Relaxed surfaces of Si5Pt8Rh2 (I4/mmm)

Miller indices refer to the conventional cell with roughly a = 4.0 Å, c = 28.8 Å. A slab's termination, or an adsorbate's site, needn't be the most stable one. Unless it was free, the lattice is the bulk crystal's, which may come from another functional.

A (001) slab (16 Pt, 4 Rh and 10 Si atoms), relaxed in r2SCAN:
30
Lattice="5.6674 0 0 0 5.6674 0 0 0 28.4797" pbc="T T F"
Si 0 0 7.481
Pt 1.453 1.453 8.586
Pt 4.215 1.453 8.586
Pt 1.453 4.215 8.586
Pt 4.215 4.215 8.586
Si 2.834 0 9.976
Si 0 2.834 9.977
Pt 1.417 1.418 11.447
Pt 4.25 1.418 11.447
Pt 1.417 4.249 11.447
Pt 4.25 4.249 11.447
Si 0 0 12.941
Si 2.834 2.834 12.945
Rh 1.415 1.417 14.24
Rh 4.252 1.417 14.24
Rh 1.415 4.251 14.24
Rh 4.252 4.251 14.24
Si 2.834 0 15.535
Si 0 2.834 15.539
Pt 1.417 1.416 17.033
Pt 4.25 1.416 17.033
Pt 1.417 4.252 17.033
Pt 4.25 4.252 17.033
Si 0 0 18.503
Si 2.834 2.834 18.504
Pt 1.453 1.381 19.894
Pt 4.215 1.381 19.894
Pt 1.453 4.286 19.894
Pt 4.215 4.286 19.894
Si 0 2.834 20.999

A (001) slab with H added as an adsorbate (1 H, 16 Pt, 4 Rh and 10 Si atoms), relaxed in r2SCAN with the first 23 atoms held:
31
Lattice="5.6674 0 0 0 5.6674 0 0 0 28.4797" pbc="T T F"
Si 0 0 6.231
Pt 1.453 1.453 7.336
Pt 4.215 1.453 7.336
Pt 1.453 4.215 7.336
Pt 4.215 4.215 7.336
Si 2.834 0 8.726
Si 0 2.834 8.727
Pt 1.417 1.418 10.197
Pt 4.25 1.418 10.197
Pt 1.417 4.249 10.197
Pt 4.25 4.249 10.197
Si 0 0 11.691
Si 2.834 2.834 11.695
Rh 1.415 1.417 12.99
Rh 4.252 1.417 12.99
Rh 1.415 4.251 12.99
Rh 4.252 4.251 12.99
Si 2.834 0 14.285
Si 0 2.834 14.289
Pt 1.417 1.416 15.783
Pt 4.25 1.416 15.783
Pt 1.417 4.252 15.783
Pt 4.25 4.252 15.783
Si 0.015 0 17.235
Si 2.839 2.834 17.229
Pt 4.232 1.39 18.629
Pt 4.232 4.277 18.629
Pt 1.466 1.396 18.689
Pt 1.466 4.271 18.689
H 1.846 0 19.709
Si 5.641 2.834 19.794

A (001) slab with H added as an adsorbate (1 H, 16 Pt, 4 Rh and 10 Si atoms), relaxed in r2SCAN with the first 23 atoms held:
31
Lattice="5.6674 0 0 0 5.6674 0 0 0 28.4797" pbc="T T F"
Si 0 0 6.231
Pt 1.453 1.453 7.336
Pt 4.215 1.453 7.336
Pt 1.453 4.215 7.336
Pt 4.215 4.215 7.336
Si 2.834 0 8.726
Si 0 2.834 8.727
Pt 1.417 1.418 10.197
Pt 4.25 1.418 10.197
Pt 1.417 4.249 10.197
Pt 4.25 4.249 10.197
Si 0 0 11.691
Si 2.834 2.834 11.695
Rh 1.415 1.417 12.99
Rh 4.252 1.417 12.99
Rh 1.415 4.251 12.99
Rh 4.252 4.251 12.99
Si 2.834 0 14.285
Si 0 2.834 14.289
Pt 1.417 1.416 15.783
Pt 4.25 1.416 15.783
Pt 1.417 4.252 15.783
Pt 4.25 4.252 15.783
Si 0 0 17.237
Si 2.834 2.834 17.237
Pt 1.441 1.394 18.671
Pt 4.228 1.393 18.67
Pt 1.441 4.273 18.671
Pt 4.228 4.274 18.67
H 2.814 0 19.138
Si 5.666 2.834 19.816

A (001) slab with H added as an adsorbate (1 H, 16 Pt, 4 Rh and 10 Si atoms), relaxed in r2SCAN with the first 23 atoms held:
31
Lattice="5.6674 0 0 0 5.6674 0 0 0 28.4797" pbc="T T F"
Si 0 0 6.231
Pt 1.453 1.453 7.336
Pt 4.215 1.453 7.336
Pt 1.453 4.215 7.336
Pt 4.215 4.215 7.336
Si 2.834 0 8.726
Si 0 2.834 8.727
Pt 1.417 1.418 10.197
Pt 4.25 1.418 10.197
Pt 1.417 4.249 10.197
Pt 4.25 4.249 10.197
Si 0 0 11.691
Si 2.834 2.834 11.695
Rh 1.415 1.417 12.99
Rh 4.252 1.417 12.99
Rh 1.415 4.251 12.99
Rh 4.252 4.251 12.99
Si 2.834 0 14.285
Si 0 2.834 14.289
Pt 1.417 1.416 15.783
Pt 4.25 1.416 15.783
Pt 1.417 4.252 15.783
Pt 4.25 4.252 15.783
Si 0 0.001 17.283
Si 2.833 2.834 17.284
Pt 1.454 1.382 18.683
Pt 4.212 1.381 18.683
Pt 1.455 4.289 18.682
Pt 4.212 4.289 18.682
Si 5.667 2.836 19.873
H 0.001 2.833 21.361

A (001) slab with S added as an adsorbate (16 Pt, 4 Rh, 1 S and 10 Si atoms), relaxed in r2SCAN with the first 23 atoms held:
31
Lattice="5.6674 0 0 0 5.6674 0 0 0 28.4797" pbc="T T F"
Si 0 0 6.231
Pt 1.453 1.453 7.336
Pt 4.215 1.453 7.336
Pt 1.453 4.215 7.336
Pt 4.215 4.215 7.336
Si 2.834 0 8.726
Si 0 2.834 8.727
Pt 1.417 1.418 10.197
Pt 4.25 1.418 10.197
Pt 1.417 4.249 10.197
Pt 4.25 4.249 10.197
Si 0 0 11.691
Si 2.834 2.834 11.695
Rh 1.415 1.417 12.99
Rh 4.252 1.417 12.99
Rh 1.415 4.251 12.99
Rh 4.252 4.251 12.99
Si 2.834 0 14.285
Si 0 2.834 14.289
Pt 1.417 1.416 15.783
Pt 4.25 1.416 15.783
Pt 1.417 4.252 15.783
Pt 4.25 4.252 15.783
Si 0.003 0.006 17.245
Si 2.826 2.832 17.246
Pt 1.445 1.389 18.645
Pt 4.219 1.387 18.624
Pt 1.447 4.281 18.625
Pt 4.219 4.282 18.635
Si 0.056 2.778 19.848
S 4.527 3.968 21.055

A (001) slab with S added as an adsorbate (16 Pt, 4 Rh, 1 S and 10 Si atoms), relaxed in r2SCAN with the first 23 atoms held:
31
Lattice="5.6674 0 0 0 5.6674 0 0 0 28.4797" pbc="T T F"
Si 0 0 6.231
Pt 1.453 1.453 7.336
Pt 4.215 1.453 7.336
Pt 1.453 4.215 7.336
Pt 4.215 4.215 7.336
Si 2.834 0 8.726
Si 0 2.834 8.727
Pt 1.417 1.418 10.197
Pt 4.25 1.418 10.197
Pt 1.417 4.249 10.197
Pt 4.25 4.249 10.197
Si 0 0 11.691
Si 2.834 2.834 11.695
Rh 1.415 1.417 12.99
Rh 4.252 1.417 12.99
Rh 1.415 4.251 12.99
Rh 4.252 4.251 12.99
Si 2.834 0 14.285
Si 0 2.834 14.289
Pt 1.417 1.416 15.783
Pt 4.25 1.416 15.783
Pt 1.417 4.252 15.783
Pt 4.25 4.252 15.783
Si 0 0 17.198
Si 2.834 2.833 17.198
Pt 1.452 1.381 18.655
Pt 4.215 1.381 18.656
Pt 1.453 4.286 18.657
Pt 4.216 4.284 18.656
Si 0.001 2.833 19.822
S 2.835 0.001 20.211

A (001) slab with S added as an adsorbate (16 Pt, 4 Rh, 1 S and 10 Si atoms), relaxed in r2SCAN with the first 23 atoms held:
31
Lattice="5.6674 0 0 0 5.6674 0 0 0 28.4797" pbc="T T F"
Si 0 0 6.231
Pt 1.453 1.453 7.336
Pt 4.215 1.453 7.336
Pt 1.453 4.215 7.336
Pt 4.215 4.215 7.336
Si 2.834 0 8.726
Si 0 2.834 8.727
Pt 1.417 1.418 10.197
Pt 4.25 1.418 10.197
Pt 1.417 4.249 10.197
Pt 4.25 4.249 10.197
Si 0 0 11.691
Si 2.834 2.834 11.695
Rh 1.415 1.417 12.99
Rh 4.252 1.417 12.99
Rh 1.415 4.251 12.99
Rh 4.252 4.251 12.99
Si 2.834 0 14.285
Si 0 2.834 14.289
Pt 1.417 1.416 15.783
Pt 4.25 1.416 15.783
Pt 1.417 4.252 15.783
Pt 4.25 4.252 15.783
Si 0 0.001 17.221
Si 2.834 2.856 17.249
Pt 1.469 1.367 18.616
Pt 4.198 1.367 18.616
Pt 1.413 4.26 18.628
Pt 4.254 4.26 18.628
Si 0 2.612 19.861
S 0 4.48 20.794

A (001) slab with S added as an adsorbate (16 Pt, 4 Rh, 1 S and 10 Si atoms), relaxed in r2SCAN with the first 23 atoms held:
31
Lattice="5.6674 0 0 0 5.6674 0 0 0 28.4797" pbc="T T F"
Si 0 0 6.231
Pt 1.453 1.453 7.336
Pt 4.215 1.453 7.336
Pt 1.453 4.215 7.336
Pt 4.215 4.215 7.336
Si 2.834 0 8.726
Si 0 2.834 8.727
Pt 1.417 1.418 10.197
Pt 4.25 1.418 10.197
Pt 1.417 4.249 10.197
Pt 4.25 4.249 10.197
Si 0 0 11.691
Si 2.834 2.834 11.695
Rh 1.415 1.417 12.99
Rh 4.252 1.417 12.99
Rh 1.415 4.251 12.99
Rh 4.252 4.251 12.99
Si 2.834 0 14.285
Si 0 2.834 14.289
Pt 1.417 1.416 15.783
Pt 4.25 1.416 15.783
Pt 1.417 4.252 15.783
Pt 4.25 4.252 15.783
Si 0 0 17.28
Si 2.834 2.834 17.281
Pt 1.449 1.384 18.652
Pt 4.219 1.384 18.652
Pt 1.449 4.283 18.652
Pt 4.219 4.283 18.652
Si 0 2.834 19.912
S 0 2.834 21.887

A (001) slab (16 Pt, 4 Rh and 10 Si atoms), relaxed in HSE06+D4 with the first 23 atoms held:
30
Lattice="5.6674 0 0 0 5.6674 0 0 0 28.4797" pbc="T T F"
Si 0 0 6.231
Pt 1.453 1.453 7.336
Pt 4.215 1.453 7.336
Pt 1.453 4.215 7.336
Pt 4.215 4.215 7.336
Si 2.834 0 8.726
Si 0 2.834 8.727
Pt 1.417 1.418 10.197
Pt 4.25 1.418 10.197
Pt 1.417 4.249 10.197
Pt 4.25 4.249 10.197
Si 0 0 11.691
Si 2.834 2.834 11.695
Rh 1.415 1.417 12.99
Rh 4.252 1.417 12.99
Rh 1.415 4.251 12.99
Rh 4.252 4.251 12.99
Si 2.834 0 14.285
Si 0 2.834 14.289
Pt 1.417 1.416 15.783
Pt 4.25 1.416 15.783
Pt 1.417 4.252 15.783
Pt 4.25 4.252 15.783
Si 0 0 17.219
Si 2.834 2.834 17.217
Pt 1.451 1.383 18.599
Pt 4.217 1.383 18.599
Pt 1.451 4.284 18.599
Pt 4.217 4.284 18.599
Si 0 2.834 19.682

A (001) slab with H added as an adsorbate (1 H, 16 Pt, 4 Rh and 10 Si atoms), relaxed in HSE06+D4 with the first 23 atoms held:
31
Lattice="5.6674 0 0 0 5.6674 0 0 0 28.4797" pbc="T T F"
Si 0 0 6.231
Pt 1.453 1.453 7.336
Pt 4.215 1.453 7.336
Pt 1.453 4.215 7.336
Pt 4.215 4.215 7.336
Si 2.834 0 8.726
Si 0 2.834 8.727
Pt 1.417 1.418 10.197
Pt 4.25 1.418 10.197
Pt 1.417 4.249 10.197
Pt 4.25 4.249 10.197
Si 0 0 11.691
Si 2.834 2.834 11.695
Rh 1.415 1.417 12.99
Rh 4.252 1.417 12.99
Rh 1.415 4.251 12.99
Rh 4.252 4.251 12.99
Si 2.834 0 14.285
Si 0 2.834 14.289
Pt 1.417 1.416 15.783
Pt 4.25 1.416 15.783
Pt 1.417 4.252 15.783
Pt 4.25 4.252 15.783
Si 0.015 0 17.202
Si 2.843 2.834 17.195
Pt 1.479 1.394 18.642
Pt 4.242 1.393 18.592
Pt 1.479 4.273 18.642
Pt 4.242 4.274 18.592
H 1.935 0 19.636
Si 5.661 2.834 19.716

A (001) slab with H added as an adsorbate (1 H, 16 Pt, 4 Rh and 10 Si atoms), relaxed in HSE06+D4 with the first 23 atoms held:
31
Lattice="5.6674 0 0 0 5.6674 0 0 0 28.4797" pbc="T T F"
Si 0 0 6.231
Pt 1.453 1.453 7.336
Pt 4.215 1.453 7.336
Pt 1.453 4.215 7.336
Pt 4.215 4.215 7.336
Si 2.834 0 8.726
Si 0 2.834 8.727
Pt 1.417 1.418 10.197
Pt 4.25 1.418 10.197
Pt 1.417 4.249 10.197
Pt 4.25 4.249 10.197
Si 0 0 11.691
Si 2.834 2.834 11.695
Rh 1.415 1.417 12.99
Rh 4.252 1.417 12.99
Rh 1.415 4.251 12.99
Rh 4.252 4.251 12.99
Si 2.834 0 14.285
Si 0 2.834 14.289
Pt 1.417 1.416 15.783
Pt 4.25 1.416 15.783
Pt 1.417 4.252 15.783
Pt 4.25 4.252 15.783
Si 0 0 17.201
Si 2.834 2.834 17.2
Pt 1.441 1.395 18.626
Pt 4.225 1.393 18.625
Pt 1.441 4.272 18.626
Pt 4.225 4.274 18.625
H 2.831 0 19.109
Si 5.664 2.834 19.741

A (001) slab with S added as an adsorbate (16 Pt, 4 Rh, 1 S and 10 Si atoms), relaxed in HSE06+D4 with the first 23 atoms held:
31
Lattice="5.6674 0 0 0 5.6674 0 0 0 28.4797" pbc="T T F"
Si 0 0 6.231
Pt 1.453 1.453 7.336
Pt 4.215 1.453 7.336
Pt 1.453 4.215 7.336
Pt 4.215 4.215 7.336
Si 2.834 0 8.726
Si 0 2.834 8.727
Pt 1.417 1.418 10.197
Pt 4.25 1.418 10.197
Pt 1.417 4.249 10.197
Pt 4.25 4.249 10.197
Si 0 0 11.691
Si 2.834 2.834 11.695
Rh 1.415 1.417 12.99
Rh 4.252 1.417 12.99
Rh 1.415 4.251 12.99
Rh 4.252 4.251 12.99
Si 2.834 0 14.285
Si 0 2.834 14.289
Pt 1.417 1.416 15.783
Pt 4.25 1.416 15.783
Pt 1.417 4.252 15.783
Pt 4.25 4.252 15.783
Si 0 0 17.164
Si 2.834 2.833 17.164
Pt 1.453 1.381 18.61
Pt 4.213 1.38 18.611
Pt 1.454 4.286 18.612
Pt 4.214 4.286 18.611
Si 0 2.833 19.736
S 2.834 0.001 20.138
